Relaxed structures: Pm-3m NdHg(100) on I-42m Cu2CdSiTe4(001)

5 cells of NdHg(100) on 2 of Cu2CdSiTe4(001), with [02-1] along [110]; the film is strained by +1.8% and +1.8% in the plane and −3.7% along its normal. The learned potential PET-MAD placed the film on the substrate, for up to three pairs of terminations. DFT then relaxed up to 6 Å on each side of the interface, with the rest of the substrate held and the rest of the film rigid, and the same atoms of each slab alone.

The interface (8 Cd, 16 Cu, 20 Hg, 20 Nd, 8 Si and 32 Te atoms), relaxed in r2SCAN+rVV10:
104
Lattice="6.1193 6.1193 0 -6.1193 6.1193 0 0 0 50.4" pbc="T T F"
Te -1.181 1.543 6.904
Te 1.202 4.6 6.901
Cu -3.065 6.151 6.897
Cu 3.054 6.152 6.897
Te -1.181 7.663 6.904
Te 1.202 10.719 6.901
Cd 3.054 3.055 8.441
Cd 3.054 9.174 8.441
Si -0.002 0.001 8.536
Si -0.002 6.121 8.536
Te -1.428 4.713 10.105
Te 4.691 4.713 10.105
Te -4.696 7.525 10.11
Te 1.423 7.525 10.11
Cu 0 3.06 11.459
Cu -3.06 6.119 11.459
Cu 3.06 6.119 11.459
Cu 0 9.179 11.459
Te -1.655 1.655 12.814
Te -4.465 4.465 12.814
Te 1.655 4.465 12.814
Te -1.655 7.774 12.814
Cd 0 0 14.405
Si -3.06 3.06 14.405
Si 3.06 3.06 14.405
Cd 0 6.119 14.405
Te 1.655 1.655 15.997
Te -1.655 4.465 15.997
Te 4.465 4.465 15.997
Te 1.655 7.774 15.997
Cu 0 3.06 17.352
Cu -3.06 6.119 17.352
Cu 3.06 6.119 17.352
Cu 0 9.179 17.352
Te -1.405 1.405 18.708
Te -4.714 4.714 18.708
Te 1.405 4.714 18.708
Te -1.405 7.524 18.708
Si 0 0 20.299
Cd -3.06 3.06 20.299
Cd 3.06 3.06 20.299
Si 0 6.119 20.299
Te 1.405 1.405 21.89
Te -1.405 4.714 21.89
Te 4.714 4.714 21.89
Te 1.405 7.524 21.89
Cu 0 3.06 23.246
Cu -3.06 6.119 23.246
Cu 3.06 6.119 23.246
Cu 0 9.179 23.246
Te -1.6 1.646 24.622
Te -1.587 7.729 24.609
Te 1.721 10.49 24.583
Te 1.526 4.598 24.693
Si 2.747 2.761 25.985
Cd -0.271 11.832 26.036
Si -2.516 3.524 26.165
Cd -0.691 5.645 26.555
Cu 1.275 1.513 27.087
Te 4.095 4.191 27.885
Te 2.622 8.158 28.169
Te 0.277 3.218 28.636
Te -4.576 5.649 28.588
Cu -0.824 6.794 28.87
Nd 1.664 5.643 29.8
Nd 5.097 6.828 29.838
Nd -2.151 4.436 29.943
Nd -3.274 8.167 29.968
Nd 0.273 9.298 29.99
Hg -0.786 6.775 31.714
Hg 0.348 3.141 32.033
Hg 4.038 4.437 31.96
Hg -4.541 5.628 32.028
Hg 2.817 8.002 31.996
Nd -2.103 4.387 33.678
Nd 1.559 5.596 33.666
Nd 5.267 6.833 33.716
Nd -3.258 8.049 33.68
Nd 0.345 9.25 33.704
Hg 0.361 3.156 35.517
Hg 4.032 4.38 35.517
Hg -4.535 5.604 35.517
Hg -0.863 6.828 35.517
Hg 2.808 8.052 35.517
Nd -2.087 4.38 37.347
Nd 1.585 5.604 37.347
Nd 5.256 6.828 37.347
Nd -3.311 8.052 37.347
Nd 0.361 9.276 37.347
Hg 0.363 3.163 39.314
Hg 4.034 4.387 39.314
Hg -4.533 5.611 39.314
Hg -0.861 6.834 39.314
Hg 2.81 8.058 39.314
Nd -2.095 4.383 41.26
Nd 1.576 5.607 41.26
Nd 5.248 6.831 41.26
Nd -3.319 8.055 41.26
Nd 0.352 9.278 41.26
Hg 0.349 3.16 43.035
Hg 4.02 4.384 43.035
Hg -4.547 5.608 43.035
Hg -0.875 6.831 43.035
Hg 2.796 8.055 43.035

The strained slab of Pm-3m NdHg(100) alone (20 Hg and 20 Nd atoms), relaxed in r2SCAN+rVV10:
40
Lattice="6.1193 6.1193 0 -6.1193 6.1193 0 0 0 26.88" pbc="T T F"
Nd -2.081 4.328 7.227
Nd 1.59 5.552 7.227
Nd 5.262 6.776 7.227
Nd -3.305 7.999 7.227
Nd 0.366 9.223 7.227
Hg 0.366 3.104 8.725
Hg 4.038 4.328 8.725
Hg -4.529 5.551 8.725
Hg -0.858 6.775 8.725
Hg 2.814 7.999 8.725
Nd -2.082 4.328 10.736
Nd 1.589 5.552 10.736
Nd 5.261 6.776 10.736
Nd -3.306 8 10.736
Nd 0.366 9.224 10.736
Hg 0.363 3.106 12.548
Hg 4.035 4.33 12.548
Hg -4.532 5.554 12.548
Hg -0.86 6.778 12.548
Hg 2.811 8.002 12.548
Nd -2.084 4.33 14.378
Nd 1.587 5.554 14.378
Nd 5.259 6.778 14.378
Nd -3.308 8.002 14.378
Nd 0.363 9.225 14.378
Hg 0.365 3.113 16.346
Hg 4.037 4.337 16.346
Hg -4.53 5.56 16.346
Hg -0.859 6.784 16.346
Hg 2.813 8.008 16.346
Nd -2.093 4.333 18.291
Nd 1.579 5.557 18.291
Nd 5.25 6.78 18.291
Nd -3.317 8.004 18.291
Nd 0.355 9.228 18.291
Hg 0.351 3.11 20.067
Hg 4.023 4.333 20.067
Hg -4.544 5.557 20.067
Hg -0.872 6.781 20.067
Hg 2.799 8.005 20.067

The interface (8 Cd, 16 Cu, 20 Hg, 20 Nd, 8 Si and 32 Te atoms), relaxed in r2SCAN+rVV10:
104
Lattice="6.1193 6.1193 0 -6.1193 6.1193 0 0 0 50.4" pbc="T T F"
Te 1.202 4.6 6.848
Cu -3.065 6.151 6.844
Cu 3.054 6.152 6.844
Te 1.202 10.719 6.848
Te -1.181 1.543 6.851
Te -1.181 7.663 6.851
Cd 3.054 3.055 8.388
Cd 3.054 9.174 8.388
Si -0.002 0.001 8.484
Si -0.002 6.121 8.484
Te -1.428 4.713 10.052
Te 4.691 4.713 10.052
Te -4.696 7.525 10.057
Te 1.423 7.525 10.057
Cu 0 3.06 11.406
Cu -3.06 6.119 11.406
Cu 3.06 6.119 11.406
Cu 0 9.179 11.406
Te -1.655 1.655 12.761
Te -4.465 4.465 12.761
Te 1.655 4.465 12.761
Te -1.655 7.774 12.761
Cd 0 0 14.353
Si -3.06 3.06 14.353
Si 3.06 3.06 14.353
Cd 0 6.119 14.353
Te 1.655 1.655 15.944
Te -1.655 4.465 15.944
Te 4.465 4.465 15.944
Te 1.655 7.774 15.944
Cu 0 3.06 17.3
Cu -3.06 6.119 17.3
Cu 3.06 6.119 17.3
Cu 0 9.179 17.3
Te -1.405 1.405 18.655
Te -4.714 4.714 18.655
Te 1.405 4.714 18.655
Te -1.405 7.524 18.655
Si 0 0 20.247
Cd -3.06 3.06 20.247
Cd 3.06 3.06 20.247
Si 0 6.119 20.247
Te 1.405 1.405 21.838
Te -1.405 4.714 21.838
Te 4.714 4.714 21.838
Te 1.405 7.524 21.838
Cu 0 3.06 23.194
Cu -3.06 6.119 23.194
Cu 3.06 6.119 23.194
Cu 0 9.179 23.194
Te -1.648 7.753 24.538
Te -1.65 1.662 24.579
Te -4.453 4.466 24.552
Te 1.64 4.47 24.554
Cd -6.012 6.194 26.147
Si -3.012 9.212 26.13
Cd -0.141 5.988 26.161
Si 2.994 9.13 26.197
Te 4.498 4.553 27.664
Te 1.568 7.646 27.71
Te 1.718 1.745 27.828
Te -1.752 4.431 27.9
Cu 0.21 3.296 29.211
Cu -0.145 9.04 29.155
Hg -2.23 7.015 29.796
Hg 1.237 5.494 30.315
Hg -0.876 1.204 30.415
Hg 2.136 8.662 30.509
Hg 4.293 4.34 30.631
Nd -1.536 4.259 31.394
Nd 1.814 2.648 31.689
Nd 0.937 11.249 31.937
Nd -0.525 7.792 32.201
Nd 3.192 6.487 32.57
Hg -0.363 1.792 33.842
Hg 0.602 5.062 33.761
Hg -2.897 6.377 33.877
Hg 2.028 9.077 34.021
Hg -1.645 10.116 34.086
Nd 2.021 2.836 35.754
Nd -1.651 4.06 35.754
Nd 3.245 6.507 35.754
Nd -0.427 7.731 35.754
Nd 0.797 11.403 35.754
Hg -0.427 1.612 37.584
Hg 0.797 5.283 37.584
Hg -2.875 6.507 37.584
Hg 2.021 8.955 37.584
Hg -1.651 10.179 37.584
Nd 2.018 2.832 39.497
Nd -1.654 4.055 39.497
Nd 3.242 6.503 39.497
Nd -0.43 7.727 39.497
Nd 0.794 11.399 39.497
Hg -0.425 1.607 41.597
Hg 0.799 5.279 41.597
Hg -2.873 6.502 41.597
Hg 2.022 8.95 41.597
Hg -1.649 10.174 41.597
Nd 2.023 2.825 43.305
Nd -1.648 4.049 43.305
Nd 3.247 6.497 43.305
Nd -0.425 7.72 43.305
Nd 0.799 11.392 43.305

The strained slab of Pm-3m NdHg(100) alone (20 Hg and 20 Nd atoms), relaxed in r2SCAN+rVV10:
40
Lattice="6.1193 6.1193 0 -6.1193 6.1193 0 0 0 26.88" pbc="T T F"
Hg -0.433 1.611 7.024
Hg 0.791 5.283 7.024
Hg -2.88 6.507 7.024
Hg 2.015 8.954 7.024
Hg -1.656 10.178 7.024
Nd 2.015 2.836 8.742
Nd -1.657 4.06 8.742
Nd 3.239 6.508 8.742
Nd -0.433 7.731 8.742
Nd 0.791 11.403 8.742
Hg -0.432 1.617 10.635
Hg 0.792 5.289 10.635
Hg -2.88 6.513 10.635
Hg 2.016 8.961 10.635
Hg -1.656 10.184 10.635
Nd 2.013 2.842 12.508
Nd -1.659 4.066 12.508
Nd 3.236 6.514 12.508
Nd -0.435 7.737 12.508
Nd 0.789 11.409 12.508
Hg -0.435 1.618 14.338
Hg 0.789 5.29 14.338
Hg -2.883 6.514 14.338
Hg 2.013 8.961 14.338
Hg -1.659 10.185 14.338
Nd 2.01 2.838 16.251
Nd -1.662 4.062 16.251
Nd 3.234 6.509 16.251
Nd -0.438 7.733 16.251
Nd 0.786 11.405 16.251
Hg -0.434 1.613 18.351
Hg 0.79 5.285 18.351
Hg -2.881 6.509 18.351
Hg 2.014 8.956 18.351
Hg -1.657 10.18 18.351
Nd 2.015 2.831 20.059
Nd -1.657 4.055 20.059
Nd 3.239 6.503 20.059
Nd -0.433 7.727 20.059
Nd 0.791 11.398 20.059
